Relaxed structures: Fm-3m Co2FeSi(111) on Fm-3m PtIn2(111)

4 cells of Co2FeSi(111) on 3 of PtIn2(111), with [1-10] along [1-21]; the film is strained by −1.0% and −1.0% in the plane and +1.1% along its normal. The learned potential PET-MAD placed the film on the substrate, for up to three pairs of terminations. DFT then relaxed up to 6 Å on each side of the interface, with the rest of the substrate held and the rest of the film rigid, and the same atoms of each slab alone.

The interface (32 Co, 16 Fe, 24 In, 12 Pt and 16 Si atoms), relaxed in r2SCAN+rVV10:
100
Lattice="0 7.8221 0 -6.7742 -3.9111 0 0 0 40.32" pbc="T T F"
In -6.769 -1.303 7.038
In -4.511 2.608 7.038
In -2.253 6.519 7.038
Pt -4.511 0 7.873
Pt -6.769 3.911 7.873
Pt -2.253 3.911 7.873
In -6.769 1.305 8.799
In -2.253 1.305 8.799
In -4.511 5.216 8.799
In -6.771 -3.909 10.639
In -4.513 0.002 10.639
In -2.255 3.913 10.639
Pt -4.516 -2.607 11.556
Pt -2.258 1.304 11.556
Pt 0 5.215 11.556
In -2.258 -1.304 12.478
In -4.516 2.607 12.478
In 0 2.607 12.478
In -4.516 -2.607 14.321
In -2.258 1.304 14.321
In 0 5.215 14.321
Pt -6.765 -1.286 15.22
Pt -2.277 -1.253 15.24
Pt -4.519 2.52 15.259
In -6.757 -3.876 15.947
In -2.254 3.982 15.965
In -4.547 -0.135 16.396
In -4.706 2.653 17.944
In -1.88 6.717 17.99
Pt -2.032 2.948 18.326
In -6.565 -2.458 18.585
Pt -4.443 -0.855 19.123
In -0.012 4.396 19.113
In -3.137 4.8 19.892
In -2.953 1.114 19.967
Pt -6.467 3.018 19.962
Co -5.383 -2.8 21.096
Co -1.94 -0.956 21.111
Co -1.768 3.021 21.123
Co -5.31 1.037 21.161
Fe -4.204 -0.908 21.816
Fe -0.794 1.02 21.815
Fe -4.178 3.023 21.778
Fe -0.771 4.968 21.833
Co -6.431 -0.91 22.687
Co -3.051 1.055 22.681
Co -6.419 3.008 22.662
Co -3.05 4.954 22.669
Si -5.307 -2.855 23.435
Si -1.919 -0.911 23.442
Si -1.91 3.003 23.436
Si -5.308 1.043 23.461
Co -4.174 -0.908 24.269
Co -0.791 1.041 24.272
Co -4.174 3.007 24.253
Co -0.788 4.965 24.28
Fe -6.437 -0.91 25.057
Fe -3.047 1.05 25.055
Fe -6.431 3.005 25.052
Fe -3.047 4.957 25.052
Co -5.303 -2.864 25.881
Co -1.918 -0.908 25.884
Co -5.304 1.047 25.884
Co -1.919 3.003 25.883
Si -4.175 -0.909 26.675
Si -0.788 1.047 26.675
Si -4.175 3.003 26.675
Si -0.788 4.958 26.675
Co -6.434 -0.909 27.49
Co -3.046 1.047 27.49
Co -6.434 3.003 27.49
Co -3.046 4.958 27.49
Fe -5.304 -2.864 28.305
Fe -1.917 -0.909 28.305
Fe -5.304 1.047 28.305
Fe -1.917 3.003 28.305
Co -4.175 -0.909 29.121
Co -0.788 1.047 29.121
Co -4.175 3.003 29.121
Co -0.788 4.958 29.121
Si -6.434 -0.909 29.936
Si -3.046 1.047 29.936
Si -6.434 3.003 29.936
Si -3.046 4.958 29.936
Co -5.304 -2.864 30.752
Co -1.917 -0.909 30.752
Co -5.304 1.047 30.752
Co -1.917 3.003 30.752
Fe -4.175 -0.909 31.567
Fe -0.788 1.047 31.567
Fe -4.175 3.003 31.567
Fe -0.788 4.958 31.567
Co -6.434 -0.909 32.382
Co -3.046 1.047 32.382
Co -6.434 3.003 32.382
Co -3.046 4.958 32.382
Si -5.304 -2.864 33.198
Si -1.917 -0.909 33.198
Si -5.304 1.047 33.198
Si -1.917 3.003 33.198

The strained slab of Fm-3m Co2FeSi(111) alone (32 Co, 16 Fe and 16 Si atoms), relaxed in r2SCAN+rVV10:
64
Lattice="0 7.8221 0 -6.7742 -3.9111 0 0 0 25.6" pbc="T T F"
Co -5.298 -2.865 6.812
Co -1.911 -0.909 6.812
Co -5.298 1.046 6.812
Co -1.911 3.002 6.812
Fe -4.169 -0.909 7.589
Fe -0.782 1.046 7.589
Fe -4.169 3.002 7.589
Fe -0.782 4.957 7.589
Co -6.427 -0.909 8.361
Co -3.04 1.046 8.361
Co -6.427 3.002 8.361
Co -3.04 4.958 8.361
Si -5.298 -2.865 9.139
Si -1.911 -0.909 9.139
Si -5.298 1.046 9.139
Si -1.911 3.002 9.139
Co -4.169 -0.91 9.995
Co -0.782 1.046 9.995
Co -4.169 3.002 9.995
Co -0.782 4.957 9.995
Fe -6.427 -0.91 10.767
Fe -3.04 1.046 10.767
Fe -6.427 3.001 10.767
Fe -3.04 4.957 10.767
Co -5.298 -2.865 11.595
Co -1.911 -0.91 11.595
Co -5.298 1.046 11.595
Co -1.911 3.001 11.595
Si -4.169 -0.91 12.392
Si -0.782 1.046 12.392
Si -4.169 3.001 12.392
Si -0.782 4.957 12.392
Co -6.427 -0.91 13.208
Co -3.04 1.046 13.208
Co -6.427 3.001 13.208
Co -3.04 4.957 13.208
Fe -5.298 -2.865 14.023
Fe -1.911 -0.91 14.023
Fe -5.298 1.046 14.023
Fe -1.911 3.001 14.023
Co -4.169 -0.91 14.838
Co -0.782 1.046 14.838
Co -4.169 3.001 14.838
Co -0.782 4.957 14.838
Si -6.427 -0.91 15.654
Si -3.04 1.046 15.654
Si -6.427 3.001 15.654
Si -3.04 4.957 15.654
Co -5.298 -2.865 16.469
Co -1.911 -0.91 16.469
Co -5.298 1.046 16.469
Co -1.911 3.001 16.469
Fe -4.169 -0.91 17.285
Fe -0.782 1.046 17.285
Fe -4.169 3.001 17.285
Fe -0.782 4.957 17.285
Co -6.427 -0.91 18.1
Co -3.04 1.046 18.1
Co -6.427 3.001 18.1
Co -3.04 4.957 18.1
Si -5.298 -2.865 18.915
Si -1.911 -0.91 18.915
Si -5.298 1.046 18.915
Si -1.911 3.001 18.915

The interface (32 Co, 16 Fe, 24 In, 12 Pt and 16 Si atoms), relaxed in r2SCAN+rVV10:
100
Lattice="0 7.8221 0 -6.7742 -3.9111 0 0 0 40.32" pbc="T T F"
In -6.769 -1.303 6.843
In -4.511 2.608 6.843
In -2.253 6.519 6.843
Pt -4.511 0 7.678
Pt -6.769 3.911 7.678
Pt -2.253 3.911 7.678
In -6.769 1.305 8.604
In -2.253 1.305 8.604
In -4.511 5.216 8.604
In -6.771 -3.909 10.444
In -4.513 0.002 10.444
In -2.255 3.913 10.444
Pt -4.516 -2.607 11.36
Pt -2.258 1.304 11.36
Pt 0 5.215 11.36
In -2.258 -1.304 12.282
In -4.516 2.607 12.282
In 0 2.607 12.282
In -4.516 -2.607 14.126
In -2.258 1.304 14.126
In 0 5.215 14.126
Pt -0.05 2.588 15.053
Pt -4.509 2.659 15.055
Pt -2.219 6.492 15.054
In -4.516 0 15.751
In 0 0.001 15.989
In -2.258 3.914 16.07
In -0.06 2.428 17.817
In -4.639 2.762 17.823
In -2.059 6.557 17.819
Pt -4.509 0.009 18.362
Pt -2.255 3.914 18.854
Pt -6.768 -3.905 19.363
In -4.4 -2.316 19.473
In -6.585 1.064 19.473
In -2.551 1.268 19.474
Fe -4.505 0.013 21.183
Fe -0.922 2.073 21.212
Fe -4.505 3.701 21.211
Fe -1.304 6.001 21.212
Co -6.761 -3.897 22.032
Co -3.451 -1.981 22.047
Co -6.758 0.098 22.048
Co -3.302 1.921 22.049
Si -5.647 -1.93 22.711
Si -2.247 -0.005 22.71
Si -5.615 1.977 22.709
Si -2.245 3.925 22.671
Co -4.503 0.014 23.597
Co -1.102 1.98 23.601
Co -4.501 3.908 23.602
Co -1.131 5.888 23.602
Fe -6.761 -3.897 24.4
Fe -3.386 -1.949 24.407
Fe -6.761 0.028 24.407
Fe -3.362 1.962 24.408
Co -5.638 -1.939 25.207
Co -2.245 0.007 25.207
Co -5.627 1.972 25.207
Co -2.245 3.925 25.201
Si -4.503 0.014 26.008
Si -1.117 1.968 26.012
Si -4.504 3.926 26.012
Si -1.115 5.88 26.012
Co -6.761 -3.897 26.823
Co -3.374 -1.942 26.823
Co -6.761 0.014 26.823
Co -3.374 1.969 26.823
Fe -5.632 -1.942 27.639
Fe -2.245 0.014 27.639
Fe -5.632 1.969 27.639
Fe -2.245 3.925 27.639
Co -4.503 0.014 28.454
Co -1.116 1.969 28.454
Co -4.503 3.925 28.454
Co -1.116 5.88 28.454
Si -6.761 -3.897 29.269
Si -3.374 -1.942 29.269
Si -6.761 0.014 29.269
Si -3.374 1.969 29.269
Co -5.632 -1.942 30.085
Co -2.245 0.014 30.085
Co -5.632 1.969 30.085
Co -2.245 3.925 30.085
Fe -4.503 0.014 30.9
Fe -1.116 1.969 30.9
Fe -4.503 3.925 30.9
Fe -1.116 5.88 30.9
Co -6.761 -3.897 31.715
Co -3.374 -1.942 31.715
Co -6.761 0.014 31.715
Co -3.374 1.969 31.715
Si -5.632 -1.942 32.531
Si -2.245 0.014 32.531
Si -5.632 1.969 32.531
Si -2.245 3.925 32.531
Co -4.503 0.014 33.346
Co -1.116 1.969 33.346
Co -4.503 3.925 33.346
Co -1.116 5.88 33.346

The strained slab of Fm-3m Co2FeSi(111) alone (32 Co, 16 Fe and 16 Si atoms), relaxed in r2SCAN+rVV10:
64
Lattice="0 7.8221 0 -6.7742 -3.9111 0 0 0 25.6" pbc="T T F"
Fe -4.492 0.018 6.816
Fe -1.105 1.974 6.816
Fe -4.492 3.929 6.816
Fe -1.105 5.885 6.816
Co -6.75 -3.893 7.648
Co -3.363 -1.937 7.648
Co -6.75 0.018 7.648
Co -3.363 1.974 7.648
Si -5.621 -1.937 8.186
Si -2.234 0.018 8.186
Si -5.621 1.974 8.186
Si -2.234 3.929 8.186
Co -4.492 0.019 9.166
Co -1.105 1.974 9.166
Co -4.492 3.93 9.166
Co -1.105 5.886 9.166
Fe -6.75 -3.893 9.983
Fe -3.363 -1.937 9.983
Fe -6.75 0.019 9.983
Fe -3.363 1.974 9.983
Co -5.622 -1.938 10.768
Co -2.234 0.018 10.768
Co -5.622 1.973 10.768
Co -2.234 3.929 10.768
Si -4.492 0.019 11.584
Si -1.105 1.974 11.584
Si -4.492 3.93 11.584
Si -1.105 5.885 11.584
Co -6.75 -3.892 12.392
Co -3.363 -1.936 12.392
Co -6.75 0.019 12.392
Co -3.363 1.975 12.392
Fe -5.621 -1.936 13.208
Fe -2.234 0.019 13.208
Fe -5.621 1.975 13.208
Fe -2.234 3.93 13.208
Co -4.492 0.019 14.023
Co -1.105 1.975 14.023
Co -4.492 3.93 14.023
Co -1.105 5.886 14.023
Si -6.75 -3.892 14.838
Si -3.363 -1.936 14.838
Si -6.75 0.019 14.838
Si -3.363 1.975 14.838
Co -5.621 -1.936 15.654
Co -2.234 0.019 15.654
Co -5.621 1.975 15.654
Co -2.234 3.93 15.654
Fe -4.492 0.019 16.469
Fe -1.105 1.975 16.469
Fe -4.492 3.93 16.469
Fe -1.105 5.886 16.469
Co -6.75 -3.892 17.285
Co -3.363 -1.936 17.285
Co -6.75 0.019 17.285
Co -3.363 1.975 17.285
Si -5.621 -1.936 18.1
Si -2.234 0.019 18.1
Si -5.621 1.975 18.1
Si -2.234 3.93 18.1
Co -4.492 0.019 18.915
Co -1.105 1.975 18.915
Co -4.492 3.93 18.915
Co -1.105 5.886 18.915

The interface (32 Co, 16 Fe, 24 In, 12 Pt and 16 Si atoms), relaxed in r2SCAN+rVV10:
100
Lattice="0 7.8221 0 -6.7742 -3.9111 0 0 0 40.32" pbc="T T F"
In -6.769 -1.303 6.728
In -4.511 2.608 6.728
In -2.253 6.519 6.728
Pt -4.511 0 7.563
Pt -6.769 3.911 7.563
Pt -2.253 3.911 7.563
In -6.769 1.305 8.489
In -2.253 1.305 8.489
In -4.511 5.216 8.489
In -6.771 -3.909 10.329
In -4.513 0.002 10.329
In -2.255 3.913 10.329
Pt -4.516 -2.607 11.246
Pt -2.258 1.304 11.246
Pt 0 5.215 11.246
In -2.258 -1.304 12.168
In -4.516 2.607 12.168
In 0 2.607 12.168
In -4.516 -2.607 14.011
In -2.258 1.304 14.011
In 0 5.215 14.011
Pt -4.506 2.649 14.942
Pt -0.042 2.6 14.929
Pt -2.236 6.506 14.916
In -4.529 0.011 15.669
In -6.772 -3.897 15.903
In -2.258 3.923 15.903
In -2.276 6.488 17.633
In -4.433 2.735 17.696
In -0.113 2.658 17.677
Pt -4.546 0.059 18.306
Pt -6.63 -3.735 18.753
In -0.034 5.329 19.044
Pt -2.362 3.841 19.095
In -2.285 1.08 19.412
In -4.481 -2.339 19.541
Si -6.503 -3.178 21.226
Si -3.053 2.867 21.277
Si -2.997 -1.07 21.411
Si -6.323 0.753 21.438
Co -1.876 4.751 22.002
Co -5.264 -1.193 22.056
Co -1.916 0.84 22.064
Co -5.279 2.769 22.114
Fe -4.156 0.824 22.725
Fe -0.755 2.766 22.676
Fe -4.145 4.708 22.705
Fe -0.763 6.687 22.704
Co -6.417 -3.097 23.637
Co -3.011 2.782 23.647
Co -3.023 -1.139 23.692
Co -6.416 0.815 23.703
Si -5.283 -1.147 24.425
Si -1.894 0.827 24.428
Si -5.281 2.78 24.435
Si -1.895 4.731 24.409
Co -4.155 0.823 25.235
Co -0.764 2.781 25.225
Co -4.15 4.735 25.227
Co -0.77 6.69 25.234
Fe -6.413 -3.086 26.037
Fe -3.021 2.782 26.041
Fe -3.025 -1.131 26.061
Fe -6.414 0.824 26.064
Co -5.284 -1.129 26.85
Co -1.896 0.826 26.85
Co -5.284 2.782 26.85
Co -1.896 4.737 26.85
Si -4.155 0.826 27.665
Si -0.767 2.782 27.665
Si -4.155 4.737 27.665
Si -0.767 6.693 27.665
Co -6.413 -3.085 28.481
Co -3.026 -1.129 28.481
Co -6.413 0.826 28.481
Co -3.026 2.782 28.481
Fe -5.284 -1.129 29.296
Fe -1.896 0.826 29.296
Fe -5.284 2.782 29.296
Fe -1.896 4.737 29.296
Co -4.155 0.826 30.111
Co -0.767 2.782 30.111
Co -4.155 4.737 30.111
Co -0.767 6.693 30.111
Si -6.413 -3.085 30.927
Si -3.026 -1.129 30.927
Si -6.413 0.826 30.927
Si -3.026 2.782 30.927
Co -5.284 -1.129 31.742
Co -1.896 0.826 31.742
Co -5.284 2.782 31.742
Co -1.896 4.737 31.742
Fe -4.155 0.826 32.558
Fe -0.767 2.782 32.558
Fe -4.155 4.737 32.558
Fe -0.767 6.693 32.558
Co -6.413 -3.085 33.373
Co -3.026 -1.129 33.373
Co -6.413 0.826 33.373
Co -3.026 2.782 33.373

The strained slab of Fm-3m Co2FeSi(111) alone (32 Co, 16 Fe and 16 Si atoms), relaxed in r2SCAN+rVV10:
64
Lattice="0 7.8221 0 -6.7742 -3.9111 0 0 0 25.6" pbc="T T F"
Si -6.444 -2.952 6.907
Si -3.057 -0.996 6.907
Si -6.444 0.959 6.907
Si -3.057 2.915 6.907
Co -5.315 -0.997 7.613
Co -1.928 0.959 7.613
Co -5.315 2.915 7.613
Co -1.928 4.87 7.613
Fe -4.186 0.959 8.209
Fe -0.799 2.915 8.209
Fe -4.186 4.87 8.209
Fe -0.799 6.826 8.209
Co -6.444 -2.951 9.225
Co -3.056 -0.995 9.225
Co -6.444 0.961 9.225
Co -3.056 2.916 9.225
Si -5.315 -0.996 9.947
Si -1.928 0.96 9.947
Si -5.315 2.915 9.947
Si -1.928 4.871 9.947
Co -4.186 0.96 10.768
Co -0.799 2.915 10.768
Co -4.186 4.871 10.768
Co -0.799 6.826 10.768
Fe -6.444 -2.951 11.596
Fe -3.057 -0.996 11.596
Fe -6.444 0.96 11.596
Fe -3.057 2.915 11.596
Co -5.315 -0.996 12.392
Co -1.928 0.96 12.392
Co -5.315 2.916 12.392
Co -1.928 4.871 12.392
Si -4.186 0.96 13.208
Si -0.799 2.916 13.208
Si -4.186 4.871 13.208
Si -0.799 6.827 13.208
Co -6.444 -2.951 14.023
Co -3.057 -0.996 14.023
Co -6.444 0.96 14.023
Co -3.057 2.915 14.023
Fe -5.315 -0.996 14.838
Fe -1.928 0.96 14.838
Fe -5.315 2.916 14.838
Fe -1.928 4.871 14.838
Co -4.186 0.96 15.654
Co -0.799 2.916 15.654
Co -4.186 4.871 15.654
Co -0.799 6.827 15.654
Si -6.444 -2.951 16.469
Si -3.057 -0.996 16.469
Si -6.444 0.96 16.469
Si -3.057 2.915 16.469
Co -5.315 -0.996 17.285
Co -1.928 0.96 17.285
Co -5.315 2.916 17.285
Co -1.928 4.871 17.285
Fe -4.186 0.96 18.1
Fe -0.799 2.916 18.1
Fe -4.186 4.871 18.1
Fe -0.799 6.827 18.1
Co -6.444 -2.951 18.915
Co -3.057 -0.996 18.915
Co -6.444 0.96 18.915
Co -3.057 2.915 18.915
